Relaxed point defects in Sc3In2Cu5O10 (C2221)

Each is one defect in a periodic cell, named by the atoms that it adds and removes. Nearby atoms may have rearranged, and its site needn't be the most stable one. Unless it was free, the lattice is the bulk crystal's, which may come from another functional.

In in place of one Sc atom (Cu30In13O60Sc17, charge -2), loosely relaxed in r2SCAN:
120
Lattice="0 0 11.4432 -8.4624 -8.1329 0 8.4624 -8.1329 0" pbc="T T T"
Cu 4.685 -11.385 0.031
Cu -3.72 -6.573 0.006
Cu 1.862 -3.252 0.016
O -0.923 -14.708 1.787
O 1.911 -13.017 1.809
O 4.757 -11.388 1.849
O -0.931 -11.323 1.802
O -3.794 -9.695 1.819
O 1.856 -9.689 1.816
O -6.608 -8.202 1.817
O -0.962 -8.164 1.822
O 4.667 -8.195 1.814
O -3.702 -6.508 1.831
O 1.924 -6.501 1.815
O -0.973 -4.884 1.802
O 4.65 -4.883 1.786
O 1.922 -3.261 1.832
O -0.963 -1.596 1.821
In -2.823 -11.369 2.85
In 5.642 -6.526 2.842
In 0 -13.019 2.86
In 2.825 -11.367 2.874
Sc -5.642 -9.759 2.855
Sc 5.643 -9.76 2.862
Sc 0.001 -9.743 2.86
Sc -2.82 -8.13 2.865
Sc 2.821 -8.131 2.853
In -5.64 -6.53 2.877
In 0.001 -6.512 2.857
Sc -2.824 -4.885 2.868
Sc 2.826 -4.884 2.853
In 0.002 -3.25 2.857
Sc 0.002 -0.016 2.859
O 0.925 -14.708 3.934
O -1.909 -13.018 3.919
O -4.756 -11.386 3.875
O 0.931 -11.323 3.918
O -1.854 -9.687 3.903
O 3.797 -9.692 3.899
O -4.667 -8.195 3.904
O 0.962 -8.162 3.895
O 6.609 -8.2 3.896
O -1.921 -6.501 3.902
O 3.705 -6.509 3.886
O -4.649 -4.885 3.934
O 0.974 -4.885 3.915
O -1.917 -3.261 3.885
O 0.964 -1.597 3.892
Cu -1.96 -13.02 5.747
Cu -4.684 -11.384 5.692
Cu 0.994 -11.274 5.736
Cu -1.946 -9.66 5.725
Cu 3.711 -9.69 5.724
Cu 6.665 -8.159 5.72
Cu -4.638 -8.133 5.729
Cu 1.003 -8.137 5.721
Cu -1.925 -6.566 5.727
Cu 3.719 -6.574 5.71
Cu 0.96 -4.887 5.741
Cu -1.862 -3.253 5.702
Cu 0.895 -1.552 5.719
Cu 0.907 -14.823 5.758
Cu -4.662 -4.884 5.758
O -4.675 -11.379 7.522
O -1.934 -9.751 7.549
O 3.717 -9.764 7.55
O 0.963 -8.083 7.547
O 6.602 -8.102 7.546
O 3.783 -6.558 7.537
O -1.846 -3.255 7.529
O 0.897 -1.636 7.545
O 0.97 -14.699 7.576
O -1.93 -13.012 7.565
O 0.98 -11.374 7.555
O -4.678 -8.086 7.554
O -1.856 -6.553 7.552
O -4.736 -4.879 7.575
O 0.897 -4.88 7.558
In 0.004 -13.024 8.584
Sc -2.822 -11.383 8.572
Sc 2.824 -11.385 8.592
In 5.642 -9.752 8.583
In -5.641 -9.75 8.582
In 0.002 -9.742 8.581
Sc -2.822 -8.134 8.583
Sc 2.823 -8.134 8.575
Sc -5.642 -6.505 8.592
Sc 0.001 -6.507 8.58
Sc 5.643 -6.507 8.57
In -2.82 -4.89 8.59
In 2.821 -4.893 8.572
Sc 0.001 -3.251 8.578
Sc 0 -0.007 8.578
O -0.969 -14.698 9.589
O 1.934 -13.011 9.606
O -0.976 -11.373 9.608
O 4.677 -11.38 9.645
O -3.715 -9.761 9.613
O 1.938 -9.749 9.612
O -6.603 -8.098 9.614
O -0.963 -8.082 9.613
O 4.678 -8.085 9.607
O -3.781 -6.557 9.623
O 1.856 -6.554 9.609
O -0.894 -4.878 9.601
O 4.738 -4.879 9.587
O 1.847 -3.255 9.632
O -0.891 -1.636 9.612
Cu -0.912 -14.823 11.406
Cu 1.967 -13.019 11.425
Cu -0.989 -11.268 11.427
Cu -3.709 -9.686 11.438
Cu 1.947 -9.655 11.436
Cu -6.662 -8.15 11.437
Cu -1.002 -8.138 11.439
Cu 4.64 -8.13 11.432
Cu 1.926 -6.571 11.433
Cu -0.959 -4.885 11.418
Cu 4.664 -4.882 11.405
Cu -0.894 -1.549 11.437

In in place of one Sc atom (Cu30In13O60Sc17, charge -1, atomic moments summing to 0.8 μB), relaxed in r2SCAN:
120
Lattice="0 0 11.4432 -8.4624 -8.1329 0 8.4624 -8.1329 0" pbc="T T T"
Cu 4.687 -11.383 0.027
Cu -3.725 -6.564 0.007
Cu 1.864 -3.251 0.016
O -0.922 -14.694 1.791
O 1.901 -13.018 1.811
O 4.752 -11.388 1.845
O -0.93 -11.34 1.811
O -3.791 -9.701 1.819
O 1.857 -9.701 1.819
O -6.605 -8.19 1.821
O -0.963 -8.166 1.824
O 4.671 -8.189 1.814
O -3.709 -6.508 1.832
O 1.923 -6.503 1.819
O -0.973 -4.884 1.804
O 4.656 -4.883 1.79
O 1.919 -3.258 1.833
O -0.963 -1.593 1.821
In 5.638 -6.527 2.842
In -0.002 -13.021 2.859
In -2.829 -11.368 2.851
In 2.831 -11.365 2.871
Sc -5.641 -9.759 2.855
Sc 5.642 -9.759 2.862
Sc 0.001 -9.743 2.86
Sc -2.821 -8.132 2.866
Sc 2.822 -8.133 2.853
In -5.636 -6.53 2.878
In 0 -6.513 2.858
Sc -2.823 -4.885 2.867
Sc 2.825 -4.883 2.854
In 0.001 -3.249 2.857
Sc 0.001 -0.017 2.859
O 0.922 -14.693 3.927
O -1.899 -13.019 3.917
O -4.751 -11.387 3.877
O 0.93 -11.341 3.908
O -1.855 -9.7 3.9
O 3.795 -9.7 3.9
O -4.67 -8.19 3.904
O 0.964 -8.165 3.893
O 6.607 -8.189 3.894
O -1.921 -6.503 3.9
O 3.711 -6.508 3.886
O -4.655 -4.884 3.93
O 0.973 -4.884 3.913
O -1.916 -3.258 3.884
O 0.964 -1.593 3.892
Cu -1.939 -13.027 5.748
Cu -4.685 -11.382 5.695
Cu 0.997 -11.31 5.727
Cu -1.935 -9.68 5.723
Cu 3.721 -9.695 5.724
Cu -4.64 -8.131 5.729
Cu 1.003 -8.137 5.72
Cu 6.653 -8.145 5.718
Cu -1.919 -6.564 5.726
Cu 3.725 -6.565 5.71
Cu 0.959 -4.886 5.74
Cu -1.863 -3.251 5.701
Cu 0.895 -1.554 5.719
Cu 0.907 -14.786 5.753
Cu -4.669 -4.883 5.756
O -4.674 -11.38 7.524
O 0.979 -11.377 7.548
O -1.93 -9.753 7.547
O 3.718 -9.763 7.55
O 0.963 -8.086 7.545
O 6.603 -8.099 7.543
O 3.783 -6.554 7.536
O -1.847 -3.253 7.529
O 0.897 -1.633 7.545
O 0.969 -14.691 7.571
O -1.924 -13.011 7.566
O -4.678 -8.088 7.554
O -1.856 -6.551 7.551
O -4.735 -4.879 7.574
O 0.899 -4.88 7.558
In 0.004 -13.023 8.584
Sc -2.822 -11.381 8.574
Sc 2.824 -11.384 8.591
In -5.642 -9.748 8.583
In 0.002 -9.742 8.58
In 5.644 -9.749 8.58
Sc -2.82 -8.133 8.584
Sc 2.822 -8.133 8.577
Sc -5.641 -6.506 8.592
Sc 0.001 -6.507 8.581
Sc 5.641 -6.508 8.571
In -2.819 -4.892 8.59
In 2.821 -4.894 8.573
Sc 0.001 -3.251 8.579
Sc 0.001 -0.005 8.578
O -0.967 -14.692 9.591
O 1.929 -13.011 9.606
O -0.975 -11.376 9.614
O 4.677 -11.38 9.641
O -3.717 -9.76 9.613
O 1.933 -9.752 9.614
O -6.603 -8.097 9.616
O -0.962 -8.087 9.616
O 4.679 -8.089 9.608
O -3.781 -6.554 9.625
O 1.857 -6.552 9.611
O -0.896 -4.878 9.602
O 4.738 -4.879 9.589
O 1.849 -3.254 9.631
O -0.892 -1.633 9.612
Cu -0.914 -14.793 11.408
Cu 1.946 -13.024 11.424
Cu -0.995 -11.303 11.435
Cu -3.719 -9.692 11.438
Cu 1.936 -9.676 11.438
Cu -6.65 -8.141 11.441
Cu -1.003 -8.137 11.441
Cu 4.642 -8.13 11.432
Cu 1.92 -6.567 11.436
Cu -0.958 -4.885 11.42
Cu 4.672 -4.883 11.407
Cu -0.893 -1.553 11.438
